Relaxed structures from a DFT study of gaseous MoO2(OMe)2; name: dimethoxodioxomolybdenum

They can include metastable forms and fragments. An ion may have rearranged or come apart. Learned potentials proposed many of the starting structures.

The neutral form of MoO2(OMe)2 (2 C, 6 H, 1 Mo and 4 O atoms, singlet), relaxed in ωB97X-D3(BJ):
13
pbc="F F F"
Mo -0.762 0.454 0.191
O -1.208 1.917 -0.495
O -1.937 -0.047 1.279
C -0.495 -0.7 -2.569
O -0.585 -0.808 -1.156
H -1.193 -1.419 -3.027
H -0.75 0.318 -2.905
H 0.531 -0.942 -2.89
C 1.294 0.225 2.37
O 0.846 0.654 1.093
H 2.06 -0.557 2.243
H 0.46 -0.177 2.968
H 1.74 1.082 2.898

The cation of MoO2(OMe)2 (2 C, 6 H, 1 Mo and 4 O atoms, charge +1, doublet), relaxed in ωB97X-D3(BJ):
13
pbc="F F F"
Mo -0.793 0.418 0.209
O -1.918 1.881 0.351
O -1.712 -0.82 0.78
C -0.479 -0.682 -2.675
O -0.34 0.137 -1.49
H -1.128 -1.539 -2.446
H -0.921 -0.048 -3.455
H 0.528 -1.01 -2.965
C 1.393 0.308 2.411
O 0.657 0.651 1.214
H 2.395 -0.013 2.097
H 0.865 -0.497 2.941
H 1.452 1.215 3.027

The anion of MoO2(OMe)2 (2 C, 6 H, 1 Mo and 4 O atoms, charge -1, doublet), relaxed in ωB97X-D3(BJ):
13
pbc="F F F"
Mo -1.149 0.729 0.402
O -1.304 2.37 -0.093
O -2.599 -0.173 0.609
C -0.273 -0.391 -2.14
O 0.083 -0.222 -0.798
H -1.23 -0.943 -2.251
H -0.386 0.579 -2.666
H 0.511 -0.971 -2.668
C 1.302 -0.217 1.914
O 0.102 0.499 1.894
H 1.61 -0.548 0.905
H 1.214 -1.119 2.556
H 2.118 0.408 2.336
